Relaxed structures from a DFT study of cleavage through a sheet of P on Al sites in the (111) plane of Al (Fm-3m); 3.63 P per nm² or 1 per 4 primitive cells of the plane, neutral cell, cut between atomic planes 2.30 Å apart

They can include metastable forms, forms that only their symmetry keeps from distorting, and reference structures, such as a clean host or a free molecule. Many lattices were held, and may come from another functional. Learned potentials proposed many of the starting structures, and made any amorphous part.

A slab (27 Al and 1 P atoms), relaxed in r2SCAN with the first 4 atoms held:
28
Lattice="5.6401 0 0 2.82 4.8844 0 0 0 26.3" pbc="T T F"
Al 1.41 0.814 13.158
Al 4.23 0.814 13.158
Al 2.82 3.256 13.158
Al 5.64 3.256 13.158
Al 1.407 0.816 6.186
Al 4.226 0.819 6.175
Al 2.819 3.262 6.183
Al 5.635 3.262 6.186
Al 2.822 1.631 8.514
Al 5.635 1.63 8.514
Al 4.227 4.074 8.516
Al 7.049 4.077 8.514
Al 2.823 0.006 10.826
Al 5.64 0.006 10.831
Al 4.232 2.445 10.833
Al 7.052 2.448 10.829
Al 2.81 1.641 15.478
Al 5.657 1.644 15.462
Al 4.231 4.076 15.465
Al 7.049 4.056 15.493
Al 2.798 0.014 17.742
Al 4.199 2.448 17.718
Al 8.445 4.883 17.716
Al 7.002 2.43 18.225
Al 4.973 1.279 20.044
Al 3.28 3.566 20.055
Al 5.822 4.347 20.391
P 1.375 2.318 20.737

A periodic cell of the crystal with a sheet of the guest (Al27P), relaxed in r2SCAN with its height free:
{"group": "R-3m", "cell": {"a": 5.64, "c": 48.064}, "sites": [["Al", "6c", 0, 0, 0.1429], ["Al", "6c", 0, 0, 0.2862], ["Al", "6c", 0, 0, 0.4278], ["Al", "9e", 0, 0.5, 0], ["Al", "18h", 0, 0.5, 0.5717], ["Al", "18h", 0.0003, 0.5002, 0.1428], ["Al", "18h", 0.0013, 0.5006, 0.7139], ["P", "3a", 0, 0, 0]]}

A periodic cell of the crystal with a sheet of the guest (27 Al and 1 P atoms), relaxed in r2SCAN with its height free:
28
Lattice="5.6401 0 0 2.82 4.8844 0 -2.82 -1.6281 16.0378" pbc="T T T"
Al 1.394 0.816 1.149
Al 4.214 0.795 1.152
Al 2.807 3.236 1.152
Al 5.612 3.243 1.161
Al 5.624 1.616 3.45
Al 4.213 4.055 3.446
Al 7.037 4.06 3.429
Al 2.803 1.614 3.452
Al -0.022 -0.025 5.747
Al 2.802 -0.025 5.747
Al 1.391 2.418 5.747
Al 4.212 2.42 5.752
Al 1.395 0.789 8.04
Al 4.214 0.784 8.046
Al 2.802 3.23 8.045
Al 5.624 3.229 8.045
Al 1.399 -0.837 10.34
Al -0.01 1.608 10.342
Al 2.809 1.606 10.346
Al -1.42 -0.831 10.365
Al -0.015 -0.024 12.639
Al 2.8 -0.022 12.642
Al 1.405 2.409 12.632
Al 4.231 2.428 12.644
Al 4.225 0.783 14.9
P 1.524 1.047 14.925
Al 5.61 3.245 14.928
Al 2.844 3.302 14.916
